Relaxed structures: Si0.9375Ge0.0625/Si0.25Ge0.75 on Si0.75Ge0.25(001)

Each layer is strained to the substrate's lattice, and an alloy is one quasirandom cell.

A superlattice of the two layers (Ge40Si56), relaxed in r2SCAN:
96
Lattice="7.7584 0 0 0 7.7584 0 0 0 33.2306" pbc="T T T"
Si 3.884 0.02 0.697
Si 3.885 3.858 0.693
Si 7.752 3.881 0.712
Si 7.754 7.757 0.717
Si 1.945 3.881 2.034
Si 1.946 7.757 2.042
Si 5.813 0.005 2.053
Si 5.814 3.875 2.053
Si 1.94 1.945 3.382
Si 5.818 1.939 3.401
Si 1.944 5.814 3.385
Si 5.815 5.819 3.394
Si 0.006 1.945 4.73
Si 3.873 1.944 4.738
Si 0.005 5.815 4.732
Si 3.875 5.815 4.739
Si 0.026 0.004 6.062
Si 3.854 0.001 6.072
Si 0.002 3.876 6.084
Si 3.878 3.879 6.094
Si 1.935 0.004 7.435
Ge 5.823 0.004 7.435
Si 1.935 3.876 7.436
Si 5.824 3.876 7.437
Si 1.939 1.941 8.791
Si 5.82 1.965 8.813
Si 1.915 5.819 8.77
Si 5.843 5.795 8.792
Si 0.005 1.945 10.148
Si 3.875 1.945 10.149
Si 0.005 5.815 10.147
Ge 3.874 5.815 10.148
Si 0.001 0.001 11.49
Si 3.879 0.025 11.511
Si 0.006 3.879 11.499
Si 3.873 3.855 11.521
Si 1.935 0.007 12.847
Si 5.823 0.005 12.842
Si 5.824 3.875 12.846
Si 1.935 3.874 12.859
Si 1.935 1.937 14.208
Si 5.824 1.939 14.192
Si 1.936 5.823 14.191
Si 5.822 5.821 14.184
Si 3.887 1.938 15.534
Si 7.75 1.936 15.54
Si 3.881 5.821 15.524
Si 7.756 5.823 15.535
Ge 7.751 0.002 16.934
Ge 3.885 3.884 16.917
Ge 7.753 3.878 16.918
Ge 3.887 7.755 16.923
Ge 1.943 0.008 18.366
Ge 1.937 3.872 18.355
Ge 5.821 3.901 18.378
Ge 5.815 7.737 18.398
Ge 1.961 1.945 19.819
Ge 5.797 1.951 19.818
Ge 1.933 5.815 19.783
Si 5.823 5.808 19.791
Si 3.881 1.971 21.224
Ge 3.901 5.785 21.188
Ge 7.734 5.813 21.216
Ge 7.756 1.944 21.256
Ge 3.887 0.016 22.58
Si 0.016 3.893 22.635
Si 3.862 3.864 22.606
Si 7.749 7.743 22.613
Si 1.946 3.885 23.972
Ge 5.81 3.907 24
Ge 5.836 7.727 24.023
Ge 1.921 7.751 23.993
Ge 5.822 1.943 25.418
Ge 1.936 1.971 25.395
Ge 1.967 5.786 25.414
Si 5.794 5.811 25.436
Ge 0.001 1.948 26.85
Ge 3.878 1.944 26.843
Si 3.901 5.813 26.813
Ge 7.736 5.809 26.821
Ge 3.889 3.915 28.249
Ge 3.883 7.721 28.238
Ge 7.75 3.884 28.286
Ge 7.756 7.752 28.271
Ge 1.949 3.885 29.695
Ge 5.81 3.907 29.726
Ge 5.809 7.731 29.715
Ge 1.951 7.753 29.692
Ge 1.975 1.939 31.137
Ge 5.784 1.937 31.142
Ge 1.942 5.82 31.133
Si 5.816 5.822 31.131
Ge 3.908 5.818 32.549
Ge 7.73 5.821 32.549
Ge 0 1.937 32.558
Si 3.88 1.938 32.568
